Relaxed surfaces of CaPaF6 (Fm-3m)

Miller indices refer to the conventional cell with roughly a = 8.7 Å. A slab's termination, or an adsorbate's site, needn't be the most stable one. Unless it was free, the lattice is the bulk crystal's, which may come from another functional.

A (100) slab (3 Ca, 18 F and 3 Pa atoms, net moment 3 μB), relaxed in r2SCAN:
24
Lattice="6.3006 0 0 0 6.3006 0 0 0 28.8138" pbc="T T F"
F 0 0 7.816
Pa 0 0 9.891
F 1.581 1.581 9.893
F 4.719 1.581 9.893
F 1.581 4.719 9.893
F 4.719 4.719 9.893
Ca 3.15 3.15 10.022
F 0 0 12.131
F 3.15 3.15 12.207
Ca 0 0 14.407
F 1.596 1.596 14.407
F 4.704 1.596 14.407
Pa 3.15 3.15 14.407
F 1.596 4.704 14.407
F 4.704 4.704 14.407
F 3.15 3.15 16.607
F 0 0 16.683
Ca 3.15 3.15 18.791
Pa 0 0 18.922
F 1.581 1.581 18.921
F 4.719 1.581 18.921
F 1.581 4.719 18.921
F 4.719 4.719 18.921
F 0 0 20.998

A (100) slab (3 Ca, 18 F and 3 Pa atoms, net moment 3 μB), relaxed in r2SCAN with the first 8 atoms held:
24
Lattice="6.3006 0 0 0 6.3006 0 0 0 26.6639" pbc="T T F"
F 3.15 3.15 12.205
F 0 0 12.257
Pa 0 0 14.459
F 1.557 1.557 14.459
F 4.744 1.557 14.459
Ca 3.15 3.15 14.459
F 1.557 4.744 14.459
F 4.744 4.744 14.459
F 0 0 7.898
F 3.15 3.15 8.006
Ca 0 0 9.854
Pa 3.15 3.15 10.009
F 1.647 1.647 10.223
F 4.654 1.647 10.223
F 1.647 4.654 10.223
F 4.654 4.654 10.223
F 0 0 16.728
F 3.15 3.15 16.749
Ca 0 0 18.9
Pa 3.15 3.15 18.913
F 1.573 1.573 19.233
F 4.727 1.573 19.233
F 1.573 4.727 19.233
F 4.727 4.727 19.233
